Relaxed surfaces of Gd2Zr2O7 (Fd-3m)

Miller indices refer to the conventional cell with roughly a = 10.6 Å. A slab's termination, or an adsorbate's site, needn't be the most stable one. Unless it was free, the lattice is the bulk crystal's, which may come from another functional.

A (211) slab (16 Gd, 56 O and 16 Zr atoms), relaxed in r2SCAN with the first 34 atoms held:
88
Lattice="7.4758 0 0 0 18.3118 0 0 0 24.0123" pbc="T T F"
O 0.278 3.588 9.565
O 3.46 3.588 9.565
O 0.278 17.322 9.565
O 3.46 17.322 9.565
Gd 0 6.104 9.725
Gd 3.738 6.104 9.725
Zr 0 15.26 9.725
Zr 3.738 15.26 9.725
O 4.016 8.62 9.886
O 7.198 8.62 9.886
O 4.016 13.198 9.886
O 7.198 13.198 9.886
O 1.869 0.99 10.484
O 1.869 14.724 10.484
O 5.607 0.763 10.804
Zr 1.869 3.052 10.804
Gd 5.607 3.052 10.804
O 5.607 5.341 10.804
Gd 1.869 12.208 10.804
Zr 5.607 12.208 10.804
O 1.869 5.114 11.125
O 1.869 9.692 11.125
O 4.016 11.218 11.723
O 7.198 11.218 11.723
O 4.016 15.796 11.723
O 7.198 15.796 11.723
Gd 0 0 11.883
Gd 3.738 0 11.883
Zr 0 9.156 11.883
Zr 3.738 9.156 11.883
O 0.278 2.516 12.044
O 3.46 2.516 12.044
O 0.278 7.094 12.044
O 3.46 7.094 12.044
Zr 5.607 5.817 6.481
O 5.608 12.738 6.493
O 4.21 4.605 6.634
O 7.003 4.604 6.632
Gd 5.607 14.874 6.791
O 1.869 3.017 7.074
O 1.869 16.641 7.277
O 3.935 9.647 7.403
O 7.279 9.647 7.402
O 0.029 0.868 7.606
O 3.709 0.868 7.605
Zr 0.031 2.822 7.709
Zr 3.707 2.822 7.709
O 3.746 14.39 7.695
O 7.468 14.389 7.695
Gd 3.872 12.148 7.787
Gd 7.343 12.148 7.786
O 5.608 6.761 8.192
Zr 5.608 9.178 8.404
Zr 1.869 18.071 8.375
O 5.607 2.556 8.558
O 1.869 11.455 8.636
Gd 1.87 9.127 8.731
O 1.869 6.839 8.779
Gd 5.607 18.247 8.767
O 5.607 15.879 8.913
O 5.607 11.151 8.988
O 5.607 8.561 12.539
O 5.607 13.345 12.501
Gd 5.608 6.313 12.847
Gd 1.868 15.191 12.827
O 1.869 12.89 12.927
Zr 1.869 5.982 13.001
O 1.869 17.457 13.05
O 5.607 17.465 13.069
Zr 5.607 15.506 13.185
O 0.171 4.959 13.613
O 3.567 4.959 13.613
Gd 3.967 12.491 13.843
Gd 7.247 12.491 13.843
O 0.444 9.796 13.952
O 3.294 9.794 13.952
O 0.066 0.906 14.137
O 3.673 0.906 14.136
Zr 0.044 2.918 14.052
Zr 3.694 2.919 14.052
O 3.867 14.727 14.148
O 7.347 14.727 14.149
O 5.607 3.157 14.531
O 1.868 7.301 14.645
Gd 1.869 0.209 14.919
O 1.869 2.723 15.023
Zr 1.869 9.144 14.985
O 5.607 11.913 15.031

A (211) slab with H2O added as an adsorbate (16 Gd, 2 H, 57 O and 16 Zr atoms), relaxed in r2SCAN with the first 27 atoms held:
91
Lattice="7.4758 0 0 0 18.3118 0 0 0 24.0123" pbc="T T F"
O 1.869 2.723 6.49
Zr 1.869 9.144 6.527
O 5.607 11.913 6.482
Gd 1.869 0.209 6.594
O 1.868 7.301 6.868
O 5.607 3.157 6.981
O 0.066 0.906 7.375
O 3.673 0.906 7.376
O 3.867 14.727 7.364
O 7.347 14.727 7.363
Zr 0.044 2.918 7.46
Zr 3.694 2.919 7.46
O 0.444 9.796 7.56
O 3.294 9.794 7.56
Gd 3.967 12.491 7.669
Gd 7.247 12.491 7.67
O 0.171 4.959 7.899
O 3.567 4.959 7.899
Zr 5.607 15.506 8.328
O 5.607 17.465 8.443
Zr 1.869 5.982 8.512
O 1.869 17.457 8.463
O 1.869 12.89 8.585
Gd 5.608 6.313 8.665
Gd 1.868 15.191 8.685
O 5.607 8.561 8.974
O 5.607 13.345 9.011
O 0.316 7.139 9.449
O 3.481 2.646 9.459
O 0.119 2.685 9.492
O 3.395 7.139 9.481
Zr 7.462 9.227 9.573
Gd 3.822 18.179 9.565
Gd 7.385 18.162 9.587
Zr 3.78 9.176 9.708
O 4.065 11.219 9.812
O 7.148 11.227 9.788
O 4.031 15.806 9.885
O 7.181 15.799 9.884
O 1.868 5.131 10.427
O 1.87 9.678 10.429
O 5.581 5.4 10.621
O 5.596 0.889 10.693
Zr 1.809 3.034 10.667
Gd 1.878 12.273 10.704
Zr 5.602 12.317 10.736
Gd 5.607 3.069 10.927
O 1.868 14.605 10.969
O 1.797 1.051 11.057
Gd 0.098 6.247 11.588
O 7.126 8.661 11.564
O 7.207 13.206 11.648
O 4.031 13.257 11.646
Gd 3.605 6.14 11.743
O 4.154 8.599 11.678
O 0.047 17.519 11.84
O 3.647 17.542 11.819
O 3.408 3.55 11.951
Zr 0.168 15.39 12
Zr 3.569 15.412 11.991
O 0.262 3.712 12.099
O 5.567 11.131 12.54
Gd 5.582 0.048 12.729
O 1.838 6.999 12.655
Gd 1.822 9.198 12.742
O 5.596 15.922 12.775
Zr 1.847 18.233 12.777
O 1.916 11.508 12.886
Zr 5.798 9.1 13.046
O 1.866 16.216 12.996
O 5.582 2.421 13.119
O 6.036 6.969 13.384
Gd 3.878 12.244 13.697
Gd 7.343 12.155 13.7
O 3.375 0.969 13.819
Zr 3.644 2.986 13.825
O 0.279 0.903 13.892
O 0.043 14.421 13.922
O 3.707 14.435 13.942
Zr 0.051 2.898 13.964
O 4.018 5.098 14.027
O 7.409 9.755 14.025
O 3.914 9.599 14.238
O 1.87 3.262 14.626
Gd 5.631 14.883 14.788
Zr 5.522 5.852 14.946
O 5.619 12.743 15.015
H 3.905 9.275 15.147
O 6.524 4.197 15.194
O 5.002 7.057 16.439
H 4.963 7.19 17.383

A (211) slab with H2O added as an adsorbate (16 Gd, 2 H, 57 O and 16 Zr atoms), relaxed in r2SCAN with the first 27 atoms held:
91
Lattice="7.4758 0 0 0 18.3118 0 0 0 24.0123" pbc="T T F"
O 1.869 2.723 6.49
Zr 1.869 9.144 6.527
O 5.607 11.913 6.482
Gd 1.869 0.209 6.594
O 1.868 7.301 6.868
O 5.607 3.157 6.981
O 0.066 0.906 7.375
O 3.673 0.906 7.376
O 3.867 14.727 7.364
O 7.347 14.727 7.363
Zr 0.044 2.918 7.46
Zr 3.694 2.919 7.46
O 0.444 9.796 7.56
O 3.294 9.794 7.56
Gd 3.967 12.491 7.669
Gd 7.247 12.491 7.67
O 0.171 4.959 7.899
O 3.567 4.959 7.899
Zr 5.607 15.506 8.328
O 5.607 17.465 8.443
Zr 1.869 5.982 8.512
O 1.869 17.457 8.463
O 1.869 12.89 8.585
Gd 5.608 6.313 8.665
Gd 1.868 15.191 8.685
O 5.607 8.561 8.974
O 5.607 13.345 9.011
O 0.341 2.563 9.509
O 3.398 2.564 9.509
O 0.345 7.144 9.458
O 3.393 7.144 9.458
Gd 3.862 18.174 9.519
Gd 7.352 18.175 9.52
Zr 3.77 9.217 9.667
Zr 7.444 9.217 9.667
O 4.069 11.238 9.798
O 7.145 11.238 9.798
O 4.053 15.837 9.873
O 7.163 15.837 9.873
O 1.869 5.183 10.456
O 1.869 9.707 10.472
O 5.606 0.911 10.646
O 5.607 5.435 10.582
Gd 1.869 12.244 10.708
Zr 5.607 12.343 10.742
Zr 1.869 3.209 10.792
O 1.869 14.651 10.932
Gd 5.608 3.129 11.006
Gd 0.081 6.309 11.641
Gd 3.658 6.309 11.641
O 4.17 8.614 11.594
O 7.043 8.614 11.593
O 4 13.268 11.617
O 7.213 13.269 11.616
O 0.276 17.689 11.757
O 3.462 17.688 11.754
O 0.14 3.841 12.016
O 3.599 3.84 12.015
Zr 0.18 15.399 11.958
Zr 3.559 15.397 11.958
O 1.868 1.892 12.386
O 5.607 11.198 12.529
O 5.607 15.981 12.578
O 1.87 7.019 12.701
Gd 5.603 18.305 12.684
Gd 1.87 9.254 12.877
O 1.87 11.574 12.905
O 5.608 2.326 13.144
Zr 5.607 9.194 13.118
O 1.87 16.153 13.065
Zr 1.87 18.135 13.071
O 5.607 6.816 13.361
Gd 3.895 12.206 13.729
Gd 7.319 12.205 13.729
Zr 0.228 2.708 13.775
Zr 3.511 2.707 13.774
O 0 14.49 13.863
O 3.741 14.491 13.864
O 0.154 0.661 14.137
O 3.587 0.662 14.128
O 3.888 9.736 14.059
O 7.327 9.736 14.058
Gd 5.61 15.018 14.737
O 1.87 2.998 14.812
O 4.197 4.443 14.781
O 7.019 4.443 14.781
Zr 5.608 5.634 14.932
O 5.608 12.819 15.02
H 4.831 18.126 15.207
H 6.436 18.127 15.17
O 5.632 17.547 15.303

A (211) slab with H2O added as an adsorbate (16 Gd, 2 H, 57 O and 16 Zr atoms), relaxed in r2SCAN with the first 27 atoms held:
91
Lattice="7.4758 0 0 0 18.3118 0 0 0 24.0123" pbc="T T F"
Zr 5.607 5.817 6.482
O 5.608 12.738 6.493
O 4.21 4.605 6.634
O 7.003 4.604 6.632
Gd 5.607 14.874 6.791
O 1.869 3.017 7.074
O 1.869 16.641 7.278
O 3.935 9.647 7.404
O 7.279 9.647 7.402
O 0.029 0.868 7.606
O 3.709 0.868 7.605
Zr 0.031 2.822 7.71
Zr 3.707 2.822 7.71
O 3.746 14.39 7.695
O 7.468 14.389 7.695
Gd 3.872 12.148 7.787
Gd 7.343 12.148 7.786
O 5.608 6.761 8.192
Zr 5.608 9.178 8.404
Zr 1.869 18.071 8.375
O 5.607 2.556 8.558
O 1.869 11.455 8.636
Gd 1.87 9.127 8.731
O 1.869 6.839 8.779
Gd 5.607 18.247 8.767
O 5.607 15.879 8.913
O 5.607 11.151 8.988
O 0.318 3.709 9.512
O 3.421 3.713 9.509
Zr 0.062 15.281 9.598
Zr 3.676 15.277 9.601
O 0.283 17.33 9.605
O 3.456 17.325 9.601
O 4.108 8.55 9.939
O 7.104 8.55 9.94
O 3.989 13.122 9.929
O 7.22 13.126 9.93
Gd 0.122 6.187 9.978
Gd 3.616 6.187 9.977
O 1.868 14.673 10.379
O 1.88 1.116 10.451
Gd 5.608 3.072 10.705
O 5.605 0.769 10.762
Zr 1.872 3.029 10.826
Gd 1.87 12.109 10.823
Zr 5.606 12.241 10.819
O 5.608 5.386 11.049
O 1.868 9.68 11.075
O 1.868 5.158 11.236
O 4.087 15.639 11.603
O 7.133 15.643 11.604
O 4.078 11.163 11.756
O 7.133 11.165 11.756
Zr 3.772 9.128 11.878
Zr 7.439 9.129 11.879
Gd 3.811 18.096 11.88
Gd 7.403 18.116 11.892
O 0.101 2.755 12.042
O 3.641 2.787 12.042
O 0.35 7.123 12.17
O 3.388 7.122 12.167
O 5.606 8.535 12.589
O 5.599 13.264 12.581
Gd 1.849 15.106 12.715
O 1.868 12.83 12.93
O 1.87 17.35 12.853
Gd 5.609 6.259 13.024
Zr 5.611 15.357 13.148
O 5.608 17.328 13.052
Zr 1.869 5.955 13.172
O 0.152 4.99 13.796
O 3.595 5.004 13.805
Gd 3.956 12.354 13.861
Gd 7.252 12.356 13.86
O 0.103 0.848 13.981
O 3.649 0.862 13.954
O 0.446 9.85 13.984
O 3.291 9.852 13.985
Zr 0.015 2.891 14.059
Zr 3.731 2.907 14.057
O 7.385 14.688 14.136
O 3.829 14.701 14.157
O 5.611 3.056 14.68
Gd 1.89 0.085 14.803
O 1.867 7.341 14.755
O 1.876 2.672 14.952
Zr 1.869 9.187 15.025
O 5.604 11.887 15.076
H 2.778 15.483 15.149
H 1.155 15.494 15.268
O 1.972 16.017 15.494

A (211) slab with H2O added as an adsorbate (16 Gd, 2 H, 57 O and 16 Zr atoms), relaxed in r2SCAN with the first 27 atoms held:
91
Lattice="7.4758 0 0 0 18.3118 0 0 0 24.0123" pbc="T T F"
Zr 5.607 5.817 6.482
O 5.608 12.738 6.493
O 4.21 4.605 6.634
O 7.003 4.604 6.632
Gd 5.607 14.874 6.791
O 1.869 3.017 7.074
O 1.869 16.641 7.278
O 3.935 9.647 7.404
O 7.279 9.647 7.402
O 0.029 0.868 7.606
O 3.709 0.868 7.605
Zr 0.031 2.822 7.71
Zr 3.707 2.822 7.71
O 3.746 14.39 7.695
O 7.468 14.389 7.695
Gd 3.872 12.148 7.787
Gd 7.343 12.148 7.786
O 5.608 6.761 8.192
Zr 5.608 9.178 8.404
Zr 1.869 18.071 8.375
O 5.607 2.556 8.558
O 1.869 11.455 8.636
Gd 1.87 9.127 8.731
O 1.869 6.839 8.779
Gd 5.607 18.247 8.767
O 5.607 15.879 8.913
O 5.607 11.151 8.988
O 0.348 3.678 9.512
O 3.39 3.678 9.512
Zr 0.065 15.277 9.606
Zr 3.673 15.277 9.605
O 0.301 17.338 9.618
O 3.438 17.338 9.618
O 4.105 8.525 9.908
O 7.109 8.526 9.908
O 4.007 13.146 9.923
O 7.206 13.148 9.923
Gd 0.135 6.18 9.996
Gd 3.603 6.18 9.996
O 1.869 14.679 10.4
Gd 5.607 3.075 10.719
O 5.607 0.739 10.798
O 1.87 1.092 10.772
Gd 1.87 12.119 10.776
Zr 5.607 12.256 10.842
Zr 1.869 3.07 10.88
O 1.869 9.68 11.024
O 5.607 5.4 11.056
O 1.869 5.174 11.298
O 4.102 15.632 11.605
O 7.113 15.634 11.606
O 4.037 11.191 11.71
O 7.177 11.19 11.71
Zr 3.77 9.14 11.833
Zr 7.446 9.14 11.833
Gd 3.799 18.054 11.924
Gd 7.413 18.054 11.925
O 0.049 2.937 12.064
O 3.689 2.938 12.064
O 0.35 7.146 12.177
O 3.388 7.146 12.177
O 5.608 8.564 12.54
O 5.607 13.139 12.675
Gd 1.868 15.065 12.807
O 1.869 12.786 12.889
Gd 5.608 6.318 13.019
O 1.869 17.285 13.065
O 5.606 17.267 13.135
Zr 5.606 15.284 13.15
Zr 1.869 6.097 13.287
O 0.11 0.956 13.914
O 3.629 0.957 13.912
O 0.152 5.093 13.89
O 3.588 5.094 13.89
O 0.394 9.839 13.856
O 3.347 9.838 13.855
Gd 3.83 12.291 13.871
Gd 7.384 12.29 13.871
Zr 3.743 3.022 14.058
Zr 7.471 3.021 14.058
O 3.831 14.56 14.092
O 7.383 14.561 14.093
O 5.607 3.113 14.719
Gd 1.87 0.316 14.817
O 1.869 7.459 14.842
O 1.87 2.712 14.956
Zr 1.87 9.397 14.96
O 5.607 11.582 15.181
H 5.603 10.632 15.333
O 1.874 11.443 15.714
H 1.882 11.94 16.533

A (211) slab (16 Gd, 56 O and 16 Zr atoms), relaxed in r2SCAN with the first 27 atoms held:
88
Lattice="7.4758 0 0 0 18.3118 0 0 0 24.0123" pbc="T T F"
Zr 5.607 5.817 6.482
O 5.608 12.738 6.493
O 4.21 4.605 6.634
O 7.003 4.604 6.632
Gd 5.607 14.874 6.791
O 1.869 3.017 7.074
O 1.869 16.641 7.278
O 3.935 9.647 7.404
O 7.279 9.647 7.402
O 0.029 0.868 7.606
O 3.709 0.868 7.605
Zr 0.031 2.822 7.71
Zr 3.707 2.822 7.71
O 3.746 14.39 7.695
O 7.468 14.389 7.695
Gd 3.872 12.148 7.787
Gd 7.343 12.148 7.786
O 5.608 6.761 8.192
Zr 5.608 9.178 8.404
Zr 1.869 18.071 8.375
O 5.607 2.556 8.558
O 1.869 11.455 8.636
Gd 1.87 9.127 8.731
O 1.869 6.839 8.779
Gd 5.607 18.247 8.767
O 5.607 15.879 8.913
O 5.607 11.151 8.988
O 0.341 3.681 9.511
O 3.397 3.681 9.511
Zr 0.068 15.279 9.609
Zr 3.67 15.278 9.609
O 0.296 17.338 9.605
O 3.442 17.337 9.605
O 4.108 8.542 9.933
O 7.106 8.542 9.934
O 3.989 13.129 9.926
O 7.224 13.13 9.927
Gd 0.121 6.19 9.978
Gd 3.617 6.19 9.978
O 1.869 14.674 10.412
O 1.87 1.081 10.685
Gd 5.607 3.068 10.714
O 5.607 0.749 10.787
Gd 1.87 12.126 10.818
Zr 5.607 12.243 10.812
Zr 1.869 3.036 10.854
O 5.607 5.395 11.045
O 1.869 9.676 11.066
O 1.869 5.165 11.252
O 4.106 15.668 11.589
O 7.11 15.67 11.59
O 4.076 11.162 11.737
O 7.137 11.161 11.737
Zr 3.771 9.141 11.868
Zr 7.445 9.141 11.868
Gd 3.801 18.045 11.907
Gd 7.412 18.045 11.908
O 0.071 2.903 12.058
O 3.667 2.904 12.058
O 0.345 7.128 12.167
O 3.393 7.128 12.167
O 5.608 8.549 12.579
O 5.607 13.239 12.569
Gd 1.868 15.053 12.825
O 1.869 12.778 12.942
Gd 5.608 6.297 13.016
O 1.869 17.295 13.041
O 5.606 17.317 13.111
Zr 1.869 5.995 13.178
Zr 5.606 15.333 13.153
O 0.107 0.934 13.924
O 3.631 0.935 13.922
O 0.151 5.058 13.858
O 3.588 5.059 13.858
Gd 3.965 12.344 13.858
Gd 7.248 12.344 13.858
O 0.447 9.843 13.968
O 3.294 9.843 13.967
Zr 3.741 2.984 14.058
Zr 7.473 2.983 14.058
O 3.839 14.64 14.079
O 7.375 14.64 14.08
O 5.607 3.097 14.715
Gd 1.87 0.275 14.81
O 1.869 7.362 14.772
O 1.87 2.695 14.958
Zr 1.87 9.209 15.022
O 5.607 11.865 15.088

A (211) slab with NH3 added as an adsorbate (16 Gd, 3 H, 1 N, 56 O and 16 Zr atoms), relaxed in r2SCAN with the first 27 atoms held:
92
Lattice="7.4758 0 0 0 18.3118 0 0 0 24.0123" pbc="T T F"
Zr 5.607 5.817 6.482
O 5.608 12.738 6.493
O 4.21 4.605 6.634
O 7.003 4.604 6.632
Gd 5.607 14.874 6.791
O 1.869 3.017 7.074
O 1.869 16.641 7.278
O 3.935 9.647 7.404
O 7.279 9.647 7.402
O 0.029 0.868 7.606
O 3.709 0.868 7.605
Zr 0.031 2.822 7.71
Zr 3.707 2.822 7.71
O 3.746 14.39 7.695
O 7.468 14.389 7.695
Gd 3.872 12.148 7.787
Gd 7.343 12.148 7.786
O 5.608 6.761 8.192
Zr 5.608 9.178 8.404
Zr 1.869 18.071 8.375
O 5.607 2.556 8.558
O 1.869 11.455 8.636
Gd 1.87 9.127 8.731
O 1.869 6.839 8.779
Gd 5.607 18.247 8.767
O 5.607 15.879 8.913
O 5.607 11.151 8.988
O 0.344 3.677 9.512
O 3.394 3.678 9.514
Zr 0.074 15.281 9.608
Zr 3.674 15.28 9.61
O 0.302 17.344 9.605
O 3.441 17.333 9.613
O 7.116 8.523 9.891
O 3.981 13.122 9.926
O 7.216 13.149 9.918
Gd 0.119 6.178 9.972
Gd 3.602 6.194 10.004
O 4.113 8.551 9.966
O 1.878 14.674 10.421
O 1.878 1.081 10.725
Gd 5.605 3.067 10.717
O 5.61 0.743 10.791
Gd 1.89 12.126 10.808
Zr 5.61 12.25 10.804
Zr 1.869 3.045 10.866
O 5.596 5.396 11.049
O 1.874 9.682 11.051
O 1.866 5.168 11.272
O 4.099 15.65 11.614
O 7.081 15.669 11.566
O 7.176 11.183 11.661
Zr 7.423 9.139 11.822
O 4.114 11.152 11.77
Zr 3.745 9.144 11.901
Gd 7.426 18.031 11.907
Gd 3.81 18.055 11.923
O 0.061 2.909 12.057
O 3.677 2.914 12.066
O 0.323 7.128 12.147
O 3.372 7.141 12.203
O 5.593 8.556 12.573
O 5.631 13.212 12.587
Gd 1.994 15.04 12.845
Gd 5.616 6.305 13.016
O 1.973 12.754 12.953
O 1.884 17.278 13.056
O 5.615 17.303 13.125
Zr 1.846 6.029 13.222
Zr 5.647 15.319 13.153
O 0.425 9.844 13.79
Gd 7.342 12.352 13.76
O 0.108 0.934 13.912
O 3.623 0.943 13.925
O 0.117 5.062 13.854
O 3.558 5.067 13.885
Gd 4.044 12.256 13.917
O 7.432 14.625 14.046
Zr 3.731 3 14.064
Zr 7.461 2.986 14.056
O 3.258 9.94 14.083
O 3.902 14.588 14.12
O 5.597 3.092 14.723
Gd 1.865 0.284 14.814
O 1.761 7.377 14.806
O 1.855 2.697 14.963
Zr 1.72 9.26 15.015
O 5.809 11.749 15.129
H 6.914 10.841 16.03
N 0.233 10.358 16.604
H 7.23 9.622 17.12
H 0.491 11.033 17.318

A (211) slab with NH3 added as an adsorbate (16 Gd, 3 H, 1 N, 56 O and 16 Zr atoms), relaxed in r2SCAN with the first 27 atoms held:
92
Lattice="7.4758 0 0 0 18.3118 0 0 0 24.0123" pbc="T T F"
Zr 5.607 5.817 6.482
O 5.608 12.738 6.493
O 4.21 4.605 6.634
O 7.003 4.604 6.632
Gd 5.607 14.874 6.791
O 1.869 3.017 7.074
O 1.869 16.641 7.278
O 3.935 9.647 7.404
O 7.279 9.647 7.402
O 0.029 0.868 7.606
O 3.709 0.868 7.605
Zr 0.031 2.822 7.71
Zr 3.707 2.822 7.71
O 3.746 14.39 7.695
O 7.468 14.389 7.695
Gd 3.872 12.148 7.787
Gd 7.343 12.148 7.786
O 5.608 6.761 8.192
Zr 5.608 9.178 8.404
Zr 1.869 18.071 8.375
O 5.607 2.556 8.558
O 1.869 11.455 8.636
Gd 1.87 9.127 8.731
O 1.869 6.839 8.779
Gd 5.607 18.247 8.767
O 5.607 15.879 8.913
O 5.607 11.151 8.988
O 0.332 3.694 9.509
O 3.404 3.694 9.509
Zr 0.064 15.281 9.604
Zr 3.674 15.281 9.604
O 0.29 17.333 9.602
O 3.447 17.333 9.603
O 4.109 8.548 9.935
O 7.104 8.549 9.936
O 3.99 13.127 9.927
O 7.222 13.129 9.928
Gd 0.123 6.186 9.979
Gd 3.616 6.186 9.979
O 1.869 14.671 10.392
O 1.866 1.088 10.61
Gd 5.608 3.07 10.711
O 5.608 0.757 10.778
Zr 1.869 3.031 10.846
Gd 1.869 12.115 10.82
Zr 5.606 12.242 10.813
O 5.607 5.392 11.047
O 1.869 9.682 11.069
O 1.869 5.164 11.246
O 4.09 15.653 11.599
O 7.129 15.654 11.6
O 4.077 11.166 11.747
O 7.136 11.165 11.745
Zr 3.773 9.135 11.871
Zr 7.442 9.135 11.871
Gd 3.804 18.074 11.909
Gd 7.413 18.079 11.908
O 3.657 2.856 12.048
O 0.08 2.861 12.052
O 0.352 7.131 12.165
O 3.386 7.131 12.164
O 5.607 8.544 12.585
O 5.606 13.253 12.573
Gd 1.866 15.079 12.75
O 1.869 12.806 12.937
Gd 5.606 6.277 13.023
O 1.87 17.315 12.971
O 5.609 17.319 13.085
Zr 1.87 5.977 13.174
Zr 5.608 15.343 13.155
O 0.144 5.046 13.835
O 3.596 5.043 13.83
O 0.086 0.915 13.942
O 3.654 0.91 13.944
Gd 3.962 12.351 13.856
Gd 7.25 12.351 13.855
O 0.444 9.856 13.978
O 3.293 9.854 13.978
Zr 0.002 2.954 14.061
Zr 3.741 2.95 14.057
O 3.836 14.671 14.122
O 7.379 14.67 14.12
O 5.609 3.101 14.711
Gd 1.871 0.214 14.82
O 1.869 7.359 14.764
O 1.873 2.704 14.952
Zr 1.868 9.203 15.021
O 5.607 11.891 15.089
H 2.728 15.676 15.52
H 1.089 15.674 15.579
N 1.92 16.175 15.932
H 1.956 16.002 16.931

A (211) slab with NH3 added as an adsorbate (16 Gd, 3 H, 1 N, 56 O and 16 Zr atoms), relaxed in r2SCAN with the first 27 atoms held:
92
Lattice="7.4758 0 0 0 18.3118 0 0 0 24.0123" pbc="T T F"
O 1.869 2.723 6.49
Zr 1.869 9.144 6.527
O 5.607 11.913 6.482
Gd 1.869 0.209 6.594
O 1.868 7.301 6.868
O 5.607 3.157 6.981
O 0.066 0.906 7.375
O 3.673 0.906 7.376
O 3.867 14.727 7.364
O 7.347 14.727 7.363
Zr 0.044 2.918 7.46
Zr 3.694 2.919 7.46
O 0.444 9.796 7.56
O 3.294 9.794 7.56
Gd 3.967 12.491 7.669
Gd 7.247 12.491 7.67
O 0.171 4.959 7.899
O 3.567 4.959 7.899
Zr 5.607 15.506 8.328
O 5.607 17.465 8.443
Zr 1.869 5.982 8.512
O 1.869 17.457 8.463
O 1.869 12.89 8.585
Gd 5.608 6.313 8.665
Gd 1.868 15.191 8.685
O 5.607 8.561 8.974
O 5.607 13.345 9.011
O 0.192 2.676 9.496
O 3.545 2.676 9.496
O 0.329 7.137 9.453
O 3.408 7.138 9.453
Zr 3.764 9.215 9.645
Zr 7.451 9.215 9.642
Gd 3.828 18.161 9.588
Gd 7.386 18.161 9.588
O 4.067 11.229 9.794
O 7.146 11.228 9.793
O 4.037 15.794 9.887
O 7.179 15.794 9.886
O 1.87 5.141 10.415
O 1.869 9.681 10.451
O 5.606 5.373 10.585
O 5.607 0.891 10.724
Zr 1.869 3.056 10.693
Gd 1.87 12.252 10.708
Zr 5.607 12.334 10.733
Gd 5.607 3.076 10.96
O 1.87 14.602 10.975
O 1.869 1.084 11.122
Gd 0.1 6.261 11.591
Gd 3.638 6.263 11.592
O 4.126 8.591 11.587
O 7.089 8.59 11.586
O 4.009 13.21 11.652
O 7.206 13.21 11.651
O 0.084 17.507 11.829
O 3.654 17.506 11.829
Zr 0.174 15.376 12.011
Zr 3.565 15.375 12.012
O 0.293 3.688 12.078
O 3.444 3.687 12.077
O 5.607 11.126 12.509
O 1.869 6.955 12.685
Gd 5.606 0.022 12.753
Gd 1.863 9.172 12.84
O 5.607 15.913 12.794
Zr 1.869 18.21 12.805
O 1.872 11.475 12.906
O 1.869 16.189 13.027
Zr 5.609 9.132 13.053
O 5.606 2.456 13.195
O 5.607 6.772 13.221
Gd 3.883 12.126 13.711
Gd 7.335 12.124 13.709
O 0.28 0.883 13.869
O 3.457 0.883 13.868
Zr 0.09 2.909 13.92
Zr 3.647 2.908 13.918
O 0.031 14.376 13.931
O 3.71 14.376 13.934
O 3.928 9.6 14.124
O 7.297 9.604 14.114
O 1.868 3.077 14.682
Gd 5.609 14.831 14.792
O 4.191 4.612 14.994
O 7.021 4.614 15
Zr 5.605 5.857 14.957
O 5.611 12.685 15.034
H 4.785 8.515 15.713
H 6.396 8.506 15.788
N 5.572 7.966 16.105
H 5.527 8.065 17.115

A (211) slab with NH3 added as an adsorbate (16 Gd, 3 H, 1 N, 56 O and 16 Zr atoms), relaxed in r2SCAN with the first 27 atoms held:
92
Lattice="7.4758 0 0 0 18.3118 0 0 0 24.0123" pbc="T T F"
O 1.869 2.723 6.49
Zr 1.869 9.144 6.527
O 5.607 11.913 6.482
Gd 1.869 0.209 6.594
O 1.868 7.301 6.868
O 5.607 3.157 6.981
O 0.066 0.906 7.375
O 3.673 0.906 7.376
O 3.867 14.727 7.364
O 7.347 14.727 7.363
Zr 0.044 2.918 7.46
Zr 3.694 2.919 7.46
O 0.444 9.796 7.56
O 3.294 9.794 7.56
Gd 3.967 12.491 7.669
Gd 7.247 12.491 7.67
O 0.171 4.959 7.899
O 3.567 4.959 7.899
Zr 5.607 15.506 8.328
O 5.607 17.465 8.443
Zr 1.869 5.982 8.512
O 1.869 17.457 8.463
O 1.869 12.89 8.585
Gd 5.608 6.313 8.665
Gd 1.868 15.191 8.685
O 5.607 8.561 8.974
O 5.607 13.345 9.011
O 0.317 7.138 9.45
O 3.482 2.648 9.46
O 0.121 2.686 9.493
O 3.398 7.139 9.481
Zr 7.462 9.228 9.575
Gd 3.821 18.177 9.567
Gd 7.384 18.162 9.587
Zr 3.78 9.179 9.705
O 4.065 11.219 9.81
O 7.147 11.227 9.786
O 4.031 15.805 9.885
O 7.181 15.798 9.883
O 1.872 5.132 10.427
O 1.871 9.678 10.426
O 5.582 5.397 10.618
O 5.596 0.888 10.694
Zr 1.812 3.036 10.669
Gd 1.878 12.276 10.705
Zr 5.602 12.317 10.737
Gd 5.607 3.068 10.93
O 1.868 14.605 10.969
O 1.797 1.052 11.059
Gd 0.099 6.244 11.588
O 7.129 8.665 11.566
O 7.207 13.206 11.647
O 4.029 13.254 11.645
Gd 3.611 6.155 11.736
O 4.15 8.599 11.675
O 0.047 17.516 11.838
O 3.645 17.539 11.818
O 3.41 3.547 11.957
Zr 0.167 15.388 12
Zr 3.568 15.41 11.992
O 0.263 3.716 12.1
O 5.57 11.129 12.537
Gd 5.583 0.045 12.731
O 1.839 6.998 12.659
Gd 1.816 9.2 12.738
O 5.596 15.921 12.776
Zr 1.842 18.231 12.777
O 1.912 11.506 12.885
Zr 5.794 9.094 13.049
O 1.864 16.213 12.997
O 5.584 2.421 13.124
O 6.012 6.961 13.353
Gd 3.878 12.238 13.697
Gd 7.341 12.153 13.7
O 3.379 0.957 13.821
Zr 3.642 2.968 13.827
O 0.28 0.901 13.89
O 0.041 14.417 13.921
O 3.707 14.432 13.94
Zr 0.053 2.903 13.967
O 7.404 9.745 14.032
O 3.998 5.093 14.053
O 3.911 9.619 14.232
O 1.875 3.25 14.632
Gd 5.629 14.88 14.788
Zr 5.503 5.847 14.929
O 5.618 12.739 15.014
H 3.942 9.271 15.133
O 6.551 4.214 15.189
N 4.897 7.093 16.509
H 3.941 7.123 16.843
H 5.477 7.492 17.235
